Relaxed structures from a DFT study of an O vacancy holding one H in amorphous In-W oxide (In:W = 14:1)

They can include metastable forms and reference structures, such as a clean host or a free molecule. Learned potentials proposed many of the starting structures, and made any amorphous part.

A periodic cell (HIn56O95W4, charge -1), relaxed in r2SCAN:
156
Lattice="12.7153 0 0 0 12.7153 0 0 0 12.7153" pbc="T T T"
O 6.849 11.428 0.043
O 5.27 1.001 0.126
O 11.177 4.25 0.058
In 2.995 1.587 0.165
In 0.631 4.485 0.156
In 7.545 4.548 0.162
In 6.213 7.929 0.244
O 12.468 0.14 0.325
O 2.724 12.239 0.409
O 4.62 9.42 0.504
In 4.708 11.605 0.503
O 0.12 9.894 0.58
O 1.088 2.488 0.688
O 9.685 6.49 0.667
O 4.756 6.55 0.801
O 8.06 8.652 0.898
In 11.383 11.266 0.922
O 2.379 5.229 1.021
In 8.349 10.701 1.228
In 3.231 8.094 1.443
O 5.998 4.07 1.712
O 1.02 7.66 1.69
O 7.591 0.972 1.922
In 5.611 2.031 1.893
O 8.594 4.258 1.933
O 10.365 9.05 1.889
O 11.063 2.19 2.039
W 9.385 7.544 2.12
In 10.676 4.263 2.227
In 4.152 5 2.181
O 9.838 11.804 2.193
O 3.414 1.885 2.38
O 0.049 4.464 2.371
O 4.97 12.028 2.546
In 0.604 9.435 2.692
In 1.348 2.764 2.769
O 7.725 6.941 2.784
O 2.653 9.626 2.815
In 9.621 1.073 2.909
O 12.379 11.236 2.949
In 1.33 6.006 2.976
O 10.537 6.348 3.016
O 3.298 6.829 3.096
In 7.276 4.915 3.428
O 7.926 10.595 3.354
O 2.61 4.267 3.554
O 5.475 8.957 3.6
In 6.832 12.378 3.563
In 4.122 10.54 3.918
In 10.352 10.544 3.94
O 5.777 1.921 3.99
O 5.266 5.168 4.06
O 9.428 8.435 4.129
In 3.876 0.864 4.249
O 9.862 3.572 4.165
In 0.363 12.517 4.432
O 10.912 0.008 4.504
O 0.879 1.806 4.546
In 4.768 7.236 4.491
In 7.395 8.828 4.456
O 11.992 9.159 4.539
O 8.36 0.727 4.622
O 2.55 11.975 4.634
O 0.341 6.497 4.704
In 11.102 7.21 4.913
O 5.355 12.039 5.007
In 3.743 4.213 5.305
In 7.157 2.228 5.538
O 7.658 4.281 5.454
O 6.634 7.192 5.517
O 3.476 2.161 5.841
W 9.982 3.954 5.919
O 9.768 5.824 5.934
O 3.452 6.772 5.989
O 11.708 3.648 6.056
O 4.161 9.904 6.214
O 7.392 10.14 6.176
O 10.098 10.559 6.215
In 9.988 0.444 6.27
O 0.403 11.567 6.292
O 9.127 2.417 6.549
O 2.037 4.526 6.465
In 1.342 6.604 6.475
In 0.989 2.74 6.558
In 12.208 9.566 6.616
In 2.47 11.168 6.7
O 5.107 4.203 6.928
In 6.694 5.654 6.883
In 5.698 11.358 6.912
O 6.411 1.019 7.031
O 11.74 7.36 7.034
O 1.543 8.883 6.978
O 11.492 1.163 7.52
In 3.804 8.205 7.466
W 8.72 10.287 7.492
O 4.014 12.43 7.573
In 4.515 1.878 7.654
O 8.843 12.248 7.73
O 9.155 8.567 7.847
O 9.96 4.331 8.022
O 1.411 1.402 8.078
In 10.05 6.543 8.069
O 5.292 6.791 8.134
In 3.808 5.108 8.383
O 2.236 6.47 8.426
In 0.001 12.389 8.371
O 0.296 3.948 8.52
O 12.048 10.275 8.513
O 6.905 10.643 8.485
O 7.947 5.963 8.67
O 1.873 11.448 8.766
In 7.482 1.061 8.851
In 11.267 2.759 8.91
O 6.733 3.126 8.955
O 3.51 3.141 9.072
O 3.374 9.2 9.134
In 1.199 9.416 9.172
H 9.069 10.447 9.209
O 5.228 1.061 9.61
O 9.396 1.949 9.558
In 8.481 3.926 9.572
In 0.598 5.815 9.573
In 3.553 12.42 9.672
In 1.523 2.658 9.849
O 11.165 5.675 9.909
In 6.357 6.723 9.976
O 0.354 7.793 10.143
O 4.83 5.246 10.326
O 11.997 12.365 10.351
O 7.852 12.569 10.52
In 5.239 2.968 10.618
In 6.681 10.684 10.605
In 10.005 12.621 10.736
O 12.268 2.548 10.768
O 2.268 0.922 10.87
O 5.806 8.536 10.887
O 1.661 4.662 10.976
O 4.659 11.194 10.96
In 3.757 9.224 11.144
In 8.964 9.222 11.149
O 10.242 7.648 11.23
O 1.732 10.053 11.188
O 9.163 4.82 11.324
O 7.103 2.884 11.725
W 10.636 5.936 11.671
In 1.083 11.937 11.785
In 3.477 5.508 11.925
O 7.079 6.309 11.916
O 2.716 7.577 12.043
O 3.943 3.369 12.221
In 0.669 8.266 12.17
O 9.832 10.857 12.208
O 12.355 6.347 12.307
In 7.494 0.885 12.432
O 9.634 1.049 12.43
In 11.545 1.961 12.671

A periodic cell (HIn56O95W4, charge -1), relaxed in HSE06:
156
Lattice="12.7153 0 0 0 12.7153 0 0 0 12.7153" pbc="T T T"
O 6.866 11.437 0.042
O 5.266 0.985 0.149
O 11.179 4.239 0.053
In 3.003 1.592 0.174
In 0.622 4.467 0.169
In 7.551 4.554 0.165
In 6.195 7.918 0.221
O 12.447 0.11 0.289
O 2.742 12.249 0.372
O 4.617 9.423 0.51
In 4.721 11.607 0.512
O 0.102 9.836 0.612
O 1.093 2.474 0.711
O 9.685 6.498 0.655
O 4.748 6.555 0.806
O 8.053 8.649 0.836
In 11.403 11.234 0.934
O 2.375 5.21 1.022
In 8.336 10.687 1.247
In 3.233 8.098 1.46
O 5.994 4.088 1.727
O 1.041 7.65 1.718
O 7.611 0.947 1.905
In 5.642 2.055 1.865
O 8.586 4.315 1.943
O 10.338 9.027 1.869
O 11 2.178 2.002
W 9.39 7.527 2.107
In 10.67 4.249 2.211
In 4.15 5.01 2.184
O 9.857 11.75 2.209
O 3.438 1.894 2.38
O 0.044 4.45 2.376
O 4.962 12.003 2.559
In 0.623 9.427 2.703
In 1.373 2.768 2.777
O 7.727 6.975 2.77
O 2.662 9.618 2.84
In 9.624 1.018 2.891
In 1.327 5.995 2.982
O 10.535 6.364 3.006
O 12.416 11.236 2.953
O 3.302 6.822 3.097
O 7.879 10.598 3.335
In 7.268 4.956 3.435
O 2.619 4.271 3.546
In 6.822 12.389 3.555
O 5.457 8.965 3.674
O 5.828 1.873 3.947
In 4.117 10.55 3.937
In 10.38 10.533 3.964
O 5.256 5.16 4.065
O 9.431 8.462 4.121
In 3.913 0.873 4.228
O 9.889 3.625 4.16
In 0.375 12.513 4.436
O 0.873 1.801 4.539
In 4.767 7.222 4.494
In 7.398 8.836 4.458
O 12.005 9.165 4.538
O 10.919 12.686 4.523
O 8.377 0.73 4.6
O 2.578 12.012 4.642
O 0.335 6.508 4.701
In 11.1 7.224 4.9
O 5.374 12.04 5.022
In 3.734 4.212 5.309
O 7.648 4.281 5.439
In 7.179 2.227 5.505
O 6.653 7.162 5.476
O 3.561 2.167 5.819
W 9.985 3.974 5.906
O 9.762 5.834 5.907
O 3.46 6.786 5.993
O 11.695 3.647 6.059
O 7.383 10.117 6.189
O 10.098 10.528 6.233
In 9.985 0.461 6.265
O 4.12 9.949 6.268
O 0.444 11.554 6.285
O 1.994 4.51 6.391
O 9.143 2.437 6.519
In 1.359 6.588 6.455
In 0.949 2.753 6.555
In 12.247 9.546 6.616
In 2.505 11.284 6.715
O 5.092 4.244 6.938
In 6.672 5.672 6.872
In 5.703 11.359 6.918
O 6.439 1.106 7.049
O 11.674 7.394 7.009
O 1.521 8.783 7.004
O 11.47 1.137 7.543
In 3.763 8.221 7.466
W 8.716 10.298 7.486
O 4.058 12.476 7.6
In 4.547 1.915 7.661
O 8.813 12.257 7.677
O 9.129 8.595 7.889
O 1.388 1.404 8.043
O 9.966 4.374 7.996
In 10.017 6.573 8.026
O 5.281 6.813 8.132
In 3.831 5.117 8.415
O 2.217 6.395 8.405
In 0.012 12.379 8.368
O 0.282 3.929 8.531
O 12.101 10.278 8.495
O 6.896 10.664 8.48
O 7.927 5.989 8.645
O 1.911 11.46 8.769
In 7.499 1.107 8.867
In 11.254 2.744 8.916
O 6.723 3.174 9.031
O 3.504 3.146 9.061
O 3.336 9.127 9.173
In 1.204 9.413 9.185
H 9.059 10.503 9.188
O 9.363 2.031 9.527
In 8.495 3.987 9.529
O 5.245 1.09 9.628
In 0.603 5.8 9.583
In 3.588 12.445 9.691
In 1.518 2.65 9.827
O 11.179 5.659 9.918
In 6.329 6.728 9.97
O 0.384 7.775 10.161
O 4.802 5.268 10.345
O 11.988 12.341 10.331
O 7.877 12.573 10.503
In 5.25 2.975 10.646
In 6.702 10.681 10.592
O 12.271 2.514 10.758
In 10.011 12.497 10.771
O 2.273 0.932 10.856
O 5.781 8.522 10.89
O 4.678 11.186 10.948
O 1.642 4.654 10.995
O 10.194 7.606 11.197
In 3.746 9.238 11.162
O 1.714 10.067 11.199
O 9.166 4.81 11.323
In 8.908 9.164 11.25
W 10.64 5.922 11.651
O 7.065 2.861 11.822
In 1.095 11.963 11.761
In 3.456 5.508 11.937
O 7.058 6.293 11.9
O 2.716 7.59 12.071
O 3.938 3.364 12.215
In 0.676 8.25 12.179
O 9.845 10.81 12.232
O 12.328 6.344 12.323
In 7.51 0.868 12.425
O 9.645 1.008 12.389
In 11.529 1.938 12.648

A periodic cell (In56O96W4), relaxed in r2SCAN:
156
Lattice="12.7153 0 0 0 12.7153 0 0 0 12.7153" pbc="T T T"
In 0.586 4.215 0.057
O 11.116 4.393 0.099
In 7.566 4.562 0.136
O 5.418 0.949 0.19
In 3.154 1.578 0.252
In 6.302 7.957 0.386
In 4.961 11.569 0.417
O 9.658 6.778 0.453
O 4.663 9.388 0.483
O 1.181 2.265 0.813
O 4.736 6.581 0.818
O 0.788 10.072 0.837
In 11.478 10.839 0.833
O 3.034 12.253 0.787
O 2.301 5.129 1.011
O 8.02 8.796 1.239
In 3.191 8.086 1.419
In 7.936 10.817 1.619
O 6.024 4.114 1.721
O 1.001 7.691 1.756
O 7.742 0.9 1.896
In 5.794 2.075 1.887
O 11.016 2.092 1.855
O 8.627 4.249 1.881
O 9.87 11.656 1.91
O 10.59 9.027 1.964
W 9.466 7.584 2.05
In 10.681 4.187 2.225
In 4.149 4.992 2.19
O 0.044 4.355 2.342
O 3.615 1.897 2.431
O 5.771 11.487 2.354
In 9.731 0.89 2.848
In 1.413 2.751 2.817
O 7.87 6.88 2.84
In 1.28 5.962 2.908
O 10.592 6.372 2.912
In 0.766 9.443 2.907
O 12.403 11.229 2.95
O 2.824 9.512 2.984
O 3.28 6.792 3.077
In 7.341 4.926 3.404
O 5.689 8.925 3.53
O 2.63 4.27 3.572
O 8.177 10.801 3.714
In 4.358 10.548 3.779
In 6.954 12.578 3.773
In 10.418 10.533 3.877
O 5.919 1.872 3.983
O 5.315 5.224 4.067
O 9.885 3.699 4.186
O 9.494 8.5 4.167
In 3.848 0.972 4.325
In 4.801 7.285 4.395
In 0.379 12.52 4.429
O 10.902 12.657 4.485
O 0.914 1.795 4.576
In 7.508 8.872 4.581
O 12.05 9.23 4.622
O 2.578 11.987 4.568
O 8.499 0.939 4.679
O 0.389 6.608 4.672
In 11.137 7.261 4.888
O 5.279 12.114 4.896
In 3.712 4.382 5.362
O 7.654 4.407 5.475
In 7.203 2.383 5.606
O 6.507 7.429 5.709
O 3.51 2.301 5.82
W 10.036 4.138 5.94
O 9.719 5.989 5.895
O 11.775 3.978 5.991
O 3.516 6.829 5.973
O 4.318 9.935 6.126
O 7.539 10.38 6.211
In 10.08 0.62 6.281
O 0.429 11.571 6.318
In 1.416 6.679 6.443
O 1.952 4.582 6.454
O 10.195 10.689 6.499
O 9.198 2.591 6.605
In 0.873 2.79 6.623
In 2.535 11.091 6.587
In 12.216 9.613 6.696
In 5.745 11.482 6.846
O 6.306 1.091 6.948
In 6.65 5.745 6.882
O 5.061 4.352 6.972
O 1.605 8.969 6.952
O 11.681 7.505 7.063
O 11.828 1.435 7.174
In 4.088 8.273 7.374
O 4.018 12.38 7.537
W 8.746 10.438 7.642
In 4.212 1.858 7.697
O 9.047 8.679 7.849
O 8.92 12.491 7.83
O 10.063 4.549 8.009
O 1.774 1.437 8.098
In 9.945 6.697 8.092
In 0.226 12.573 8.248
O 5.33 6.86 8.261
O 2.198 6.52 8.442
In 3.853 5.231 8.498
O 6.902 10.764 8.476
O 0.385 3.763 8.594
O 7.893 6.019 8.631
O 12.147 10.252 8.693
O 1.918 11.397 8.68
In 7.276 1.24 8.787
O 6.72 3.265 8.99
In 11.394 2.664 9.132
O 3.576 9.16 9.108
In 1.446 9.35 9.141
O 3.537 3.279 9.167
In 8.546 4.055 9.435
O 5.106 1.144 9.55
O 9.389 2.124 9.459
In 0.61 5.794 9.571
O 9.308 10.572 9.598
O 11.709 0.523 9.74
In 3.552 12.344 9.675
In 1.674 2.616 9.977
O 0.237 7.874 10.032
In 10.965 9.172 10.038
In 6.468 6.782 10.063
In 9.776 12.696 10.1
O 11.449 5.032 10.191
O 10.115 7.242 10.258
O 7.638 0.031 10.397
O 4.879 5.343 10.428
In 6.836 10.738 10.543
In 5.267 3.043 10.629
O 6.153 8.702 10.928
O 2.368 0.797 11.024
O 1.705 4.727 10.993
O 4.742 11.19 10.958
O 12.534 2.717 11.145
In 3.927 9.169 11.139
O 1.92 10.043 11.125
O 9.073 4.839 11.292
W 10.664 5.849 11.592
O 7.08 2.853 11.804
In 3.453 5.539 11.976
O 7.074 6.371 12.019
O 2.691 7.607 12.015
O 11.433 9.515 11.95
O 9.713 0.681 12.1
O 3.967 3.365 12.238
O 12.21 6.583 12.233
In 0.615 8.409 12.23
In 1.495 11.689 12.292
In 7.632 0.878 12.378
O 7.122 11.35 12.546
In 11.562 1.578 12.586
O 12.364 12.438 12.61

A periodic cell (HIn56O95W4, charge +1), relaxed in r2SCAN:
156
Lattice="12.7153 0 0 0 12.7153 0 0 0 12.7153" pbc="T T T"
O 12.613 0.082 0.049
O 5.316 0.967 0.105
In 2.974 1.523 0.071
In 0.576 4.503 0.109
In 7.63 4.47 0.186
O 7.101 11.377 0.161
O 2.802 12.158 0.168
In 4.819 11.58 0.41
In 6.31 7.843 0.456
O 4.666 9.406 0.515
O 1.102 2.489 0.589
O 9.753 6.438 0.709
In 8.923 10.484 0.739
O 4.686 6.606 0.811
O 2.279 5.341 0.972
O 8.073 8.644 1.132
In 11.909 11.302 1.165
In 3.24 8.188 1.453
O 1.056 7.973 1.604
O 5.974 4.032 1.66
O 7.622 1 1.91
In 5.572 1.979 1.895
O 11.124 2.09 1.937
O 8.618 4.039 1.941
O 10.336 9.027 1.985
O 10.029 11.755 1.995
In 10.694 4.199 2.132
In 4.166 5.025 2.117
O 3.354 1.71 2.337
W 9.307 7.504 2.257
O 0.055 4.438 2.412
O 5.088 11.88 2.438
O 7.622 6.692 2.518
In 1.356 2.704 2.68
In 9.661 1.078 2.893
In 1.336 5.989 2.866
O 10.608 6.268 2.989
O 12.701 11.054 3.049
O 3.248 6.836 3.068
O 2.745 9.542 3.096
In 6.972 12.164 3.306
O 2.667 4.219 3.427
In 7.223 4.777 3.36
In 0.759 9.118 3.403
O 5.625 9.034 3.68
O 8.205 10.55 3.701
In 10.296 10.637 3.943
O 5.573 2.311 3.979
O 5.269 5.304 4.023
In 4.227 10.639 3.978
O 9.909 3.395 4.128
O 9.224 8.018 4.116
In 3.809 1.012 4.329
O 0.579 7.155 4.427
In 4.723 7.326 4.412
O 8.299 0.681 4.529
O 0.897 1.8 4.49
O 10.897 12.698 4.489
In 0.347 12.52 4.583
O 11.692 9.24 4.73
In 7.429 8.891 4.797
O 2.548 12.047 4.782
O 5.45 12.316 4.841
In 11.128 7.137 4.88
In 3.746 4.348 5.237
In 7.119 2.228 5.368
O 7.671 4.311 5.427
O 6.372 7.369 5.826
O 3.291 2.345 5.883
W 9.977 3.807 5.878
O 9.932 5.671 5.853
O 11.662 3.317 6.12
O 3.55 7.133 6.127
O 1.895 4.842 6.152
O 4.306 10.142 6.168
In 9.695 0.224 6.304
O 9.963 10.777 6.278
In 1.083 2.945 6.425
In 1.46 6.928 6.438
O 9.03 2.322 6.51
O 0.295 11.502 6.464
O 7.143 10.044 6.567
In 11.976 9.548 6.841
In 2.525 11.148 6.773
In 5.953 11.842 6.765
O 4.964 4.406 6.945
O 11.919 7.241 6.907
O 6.203 1.391 6.977
In 6.736 5.608 6.956
O 9.01 8.276 7.024
O 1.36 9.093 7.035
In 4.8 8.446 7.266
O 7.98 12.212 7.53
O 4.092 12.486 7.611
In 4.365 2.107 7.689
W 8.783 10.012 7.656
O 11.087 0.792 7.783
O 1.303 1.507 7.924
O 9.956 4.291 7.953
In 10.083 6.608 7.97
O 5.474 6.803 8.325
In 0.127 12.553 8.351
O 0.243 3.974 8.468
In 3.799 5.4 8.467
O 2.082 6.646 8.532
O 10.663 9.312 8.499
In 11.222 2.706 8.717
O 8.052 6.019 8.687
H 9.603 11.235 8.676
In 7.321 1.26 8.827
O 1.887 11.351 8.836
O 3.37 3.386 9.028
O 6.71 3.376 8.972
O 3.846 9.123 9.011
In 1.767 9.091 9.138
O 7.829 9.73 9.144
O 9.301 1.974 9.494
In 0.418 5.869 9.51
O 5.169 1.288 9.588
In 8.553 4.005 9.556
In 3.754 12.407 9.704
In 1.477 2.722 9.786
O 11.072 5.908 9.825
In 6.561 6.744 10.12
O 0.147 8.154 10.079
O 11.919 11.7 10.078
O 4.845 5.337 10.393
O 7.704 12.653 10.426
In 9.93 12.664 10.368
O 12.223 2.107 10.498
In 11.108 9.626 10.53
O 2.287 0.91 10.692
In 5.27 3.135 10.656
O 1.528 4.713 10.92
In 7.115 10.643 10.859
O 4.956 11.173 10.9
O 6.191 8.606 11.091
In 4.086 9.189 11.115
O 10.012 7.802 11.229
O 2.02 9.95 11.169
O 9.197 4.898 11.308
O 9.434 10.653 11.407
In 1.174 11.843 11.464
O 7.147 2.858 11.711
W 10.519 6.173 11.694
In 3.406 5.524 11.891
O 2.797 7.573 11.864
O 7.065 6.229 12.056
O 9.721 0.858 12.236
O 3.878 3.377 12.214
O 12.297 6.451 12.203
In 0.805 8.295 12.174
In 7.572 0.866 12.413
O 12.181 9.893 12.392
In 11.549 1.901 12.544
O 11.243 4.135 12.691

A periodic cell (HIn56O95W4, charge +1), relaxed in HSE06:
156
Lattice="12.7153 0 0 0 12.7153 0 0 0 12.7153" pbc="T T T"
O 12.597 0.075 0.062
O 5.33 0.95 0.135
In 2.983 1.536 0.096
In 0.578 4.482 0.118
O 7.101 11.35 0.14
In 7.639 4.482 0.186
O 2.815 12.186 0.181
In 6.301 7.843 0.405
In 4.814 11.578 0.427
O 4.655 9.403 0.498
O 1.12 2.484 0.63
O 9.757 6.456 0.695
In 8.912 10.449 0.721
O 4.688 6.61 0.804
O 2.28 5.328 0.971
O 8.055 8.616 1.118
In 11.92 11.285 1.172
In 3.244 8.191 1.452
O 1.07 7.978 1.597
O 5.968 4.045 1.679
O 7.63 0.968 1.906
In 5.591 1.999 1.888
O 11.073 2.085 1.931
O 8.614 4.081 1.938
O 10.298 9.01 1.991
O 10.034 11.706 1.975
In 10.694 4.189 2.131
In 4.171 5.044 2.126
W 9.291 7.495 2.265
O 3.383 1.722 2.358
O 0.058 4.439 2.419
O 7.628 6.691 2.544
O 5.096 11.839 2.451
In 1.382 2.718 2.704
In 9.661 1.005 2.857
In 1.34 5.989 2.863
O 10.587 6.282 2.986
O 0.044 11.05 3.025
O 3.252 6.835 3.054
O 2.753 9.522 3.111
In 6.96 12.175 3.319
O 2.68 4.233 3.427
In 7.218 4.782 3.366
In 0.768 9.11 3.393
O 5.605 9.024 3.703
O 8.184 10.557 3.687
O 5.628 2.254 3.964
O 5.259 5.302 4.041
In 4.222 10.629 3.988
In 10.259 10.618 3.954
O 9.93 3.487 4.13
O 9.203 8.033 4.123
In 3.844 1.008 4.33
O 0.568 7.156 4.413
In 4.712 7.321 4.416
O 8.319 0.686 4.517
O 0.893 1.783 4.484
O 10.903 12.661 4.46
In 0.356 12.502 4.565
O 11.688 9.249 4.711
In 7.403 8.907 4.793
O 2.577 12.053 4.787
In 11.116 7.149 4.872
O 5.457 12.292 4.854
In 3.723 4.36 5.254
In 7.145 2.228 5.37
O 7.656 4.316 5.422
O 6.349 7.39 5.839
O 3.319 2.343 5.872
W 9.995 3.824 5.873
O 9.934 5.688 5.876
O 11.672 3.356 6.102
O 1.857 4.818 6.119
O 3.511 7.119 6.098
O 4.309 10.126 6.19
In 9.707 0.229 6.286
O 9.949 10.792 6.259
In 1.076 2.923 6.421
In 1.431 6.905 6.443
O 0.321 11.498 6.444
O 9.06 2.334 6.473
O 7.218 10.07 6.547
In 12 9.544 6.816
In 2.549 11.168 6.767
In 5.984 11.842 6.767
In 6.708 5.63 6.935
O 11.907 7.254 6.887
O 6.215 1.417 6.978
O 4.952 4.42 6.953
O 1.36 9.077 7.047
O 9.059 8.284 7.145
In 4.702 8.411 7.28
O 7.982 12.249 7.527
O 4.131 12.473 7.622
O 11.125 0.821 7.714
In 4.381 2.109 7.685
W 8.818 10.038 7.668
O 1.29 1.499 7.917
O 9.968 4.275 7.958
In 10.085 6.56 7.963
O 5.435 6.794 8.326
In 0.117 12.541 8.328
O 0.234 3.949 8.485
In 3.786 5.369 8.493
O 2.059 6.575 8.51
O 10.736 9.463 8.485
In 11.229 2.681 8.728
O 8.015 5.986 8.664
H 9.602 11.3 8.661
In 7.325 1.254 8.835
O 1.894 11.365 8.806
O 6.728 3.343 9.036
O 3.352 3.362 9.005
O 3.791 9.082 9.032
In 1.728 9.15 9.145
O 7.835 9.804 9.138
O 9.314 1.959 9.487
In 8.57 4 9.545
In 0.418 5.834 9.523
O 5.162 1.294 9.589
In 3.758 12.422 9.702
In 1.473 2.704 9.777
O 11.082 5.935 9.809
In 6.534 6.721 10.101
O 0.155 8.181 10.091
O 11.925 11.748 10.083
O 4.825 5.317 10.402
O 7.694 12.66 10.441
In 9.915 12.651 10.398
O 12.228 2.129 10.52
In 11.133 9.656 10.527
O 2.292 0.903 10.693
In 5.286 3.116 10.683
In 7.08 10.656 10.848
O 1.527 4.702 10.936
O 4.934 11.17 10.897
O 6.168 8.594 11.058
In 4.06 9.194 11.115
O 10.021 7.805 11.21
O 2.006 9.988 11.177
O 9.218 4.908 11.286
O 9.453 10.655 11.409
In 1.187 11.882 11.489
W 10.515 6.197 11.694
O 7.129 2.849 11.778
In 3.395 5.523 11.899
O 2.787 7.581 11.876
O 7.054 6.216 12.03
O 9.711 0.868 12.236
O 3.883 3.362 12.21
O 12.284 6.446 12.184
In 0.803 8.3 12.172
In 7.571 0.854 12.424
O 12.166 9.875 12.408
In 11.536 1.894 12.551
O 11.255 4.123 12.713

A periodic cell (HIn56O95W4, charge +1), relaxed in r2SCAN:
156
Lattice="12.7153 0 0 0 12.7153 0 0 0 12.7153" pbc="T T T"
O 7.154 11.382 0.022
O 5.396 1.006 0.099
In 3.03 1.593 0.098
O 11.219 4.18 0.087
In 0.6 4.506 0.136
O 2.911 12.227 0.105
In 7.643 4.529 0.244
O 0.029 0.128 0.345
In 6.32 7.934 0.357
In 4.904 11.619 0.368
O 4.698 9.451 0.469
In 8.967 10.436 0.537
O 1.134 2.518 0.612
O 9.619 6.329 0.808
O 4.753 6.645 0.854
O 2.315 5.353 0.994
In 11.914 11.191 1.091
O 8.071 8.681 1.168
In 3.294 8.207 1.476
O 1.083 7.985 1.641
O 6.007 4.072 1.687
O 7.652 0.968 1.899
In 5.635 2.015 1.898
O 10.45 8.954 1.867
O 10.011 11.636 1.921
O 11.1 2.085 1.995
O 8.6 4.082 2.052
In 4.174 5.021 2.119
In 10.692 4.195 2.221
W 9.401 7.479 2.195
O 3.4 1.739 2.329
O 0.064 4.434 2.439
O 5.136 11.857 2.406
In 1.357 2.707 2.7
In 9.675 0.933 2.833
O 7.713 6.85 2.814
In 1.345 5.993 2.88
O 12.702 11.017 2.984
O 10.626 6.285 3.065
O 3.255 6.839 3.081
O 2.76 9.581 3.062
In 6.974 12.173 3.319
O 2.675 4.206 3.423
In 7.229 4.867 3.442
In 0.805 9.115 3.419
O 5.527 9.005 3.584
In 10.285 10.459 3.806
O 8.181 10.588 3.802
O 5.593 2.277 3.989
O 5.235 5.236 4.035
In 4.222 10.665 3.962
O 9.44 8.279 4.102
O 10.056 3.507 4.24
In 3.805 1.053 4.327
O 0.571 7.154 4.438
In 4.748 7.282 4.423
In 7.413 8.706 4.424
O 8.331 0.7 4.521
O 0.856 1.777 4.482
In 0.333 12.487 4.49
O 10.845 12.523 4.498
O 11.79 9.297 4.743
O 2.574 12.074 4.721
O 5.434 12.32 4.827
In 11.128 7.18 4.935
In 3.674 4.373 5.263
In 7.148 2.232 5.352
O 7.729 4.289 5.475
O 6.554 7.179 5.558
O 3.252 2.342 5.93
W 9.965 3.788 5.99
O 1.76 4.802 6.042
O 10.021 5.669 5.965
O 3.517 7.007 6.056
O 4.28 10.184 6.224
In 9.674 0.165 6.294
O 11.585 3.105 6.345
O 6.941 9.884 6.338
In 1.044 2.902 6.445
In 1.408 6.885 6.442
O 0.359 11.595 6.403
O 9.002 2.285 6.576
O 10.031 10.686 6.589
In 12.138 9.601 6.775
In 2.505 11.26 6.759
In 5.853 11.855 6.757
O 4.974 4.386 6.938
In 6.731 5.648 6.937
O 11.941 7.35 6.942
O 9.032 8.265 6.941
O 6.263 1.379 6.981
O 1.549 9.109 6.991
W 8.479 9.914 7.294
In 4.278 8.434 7.366
O 7.92 12.039 7.394
O 4.059 12.603 7.592
In 4.463 2.187 7.687
O 0.785 1.574 8.036
O 9.972 4.314 8.048
O 10.775 0.508 8.073
In 10.121 6.536 8.069
O 5.429 6.909 8.231
O 2.166 6.583 8.437
In 12.679 12.359 8.425
O 0.273 4.085 8.496
In 3.837 5.361 8.487
In 11.311 2.656 8.732
O 7.998 6.012 8.687
In 7.37 1.323 8.807
O 12.094 10.146 8.754
O 1.934 11.515 8.848
O 3.34 3.36 9.001
O 6.701 3.401 8.992
O 8.094 9.798 9.02
H 10.295 8.046 9.115
O 3.586 9.171 9.112
In 1.473 9.362 9.193
O 9.311 2.069 9.55
In 0.543 5.897 9.548
O 5.214 1.316 9.599
In 8.542 4.035 9.634
In 3.735 12.502 9.711
In 1.443 2.779 9.82
O 11.172 5.702 10.023
In 6.527 6.784 10.066
O 0.24 7.938 10.182
O 7.794 12.666 10.326
In 10.01 0.067 10.36
O 4.858 5.366 10.378
In 11.042 9.37 10.448
O 12.044 12.219 10.418
O 2.321 1.046 10.731
O 12.203 2.424 10.663
In 5.313 3.14 10.705
In 7.122 10.677 10.702
O 4.973 11.212 10.819
O 1.613 4.759 10.979
O 6.197 8.686 10.971
In 3.988 9.281 11.129
O 1.899 10.041 11.244
O 9.468 10.624 11.211
O 9.17 4.853 11.414
O 10.066 7.676 11.451
In 1.178 12.014 11.53
O 7.184 2.894 11.748
W 10.62 6.015 11.745
In 3.451 5.587 11.925
O 7.039 6.27 12.023
O 2.825 7.64 11.966
In 0.792 8.287 12.244
O 9.742 0.831 12.295
O 3.958 3.44 12.27
O 12.041 9.792 12.313
In 7.61 0.882 12.387
O 12.317 6.429 12.427
In 11.59 1.867 12.619
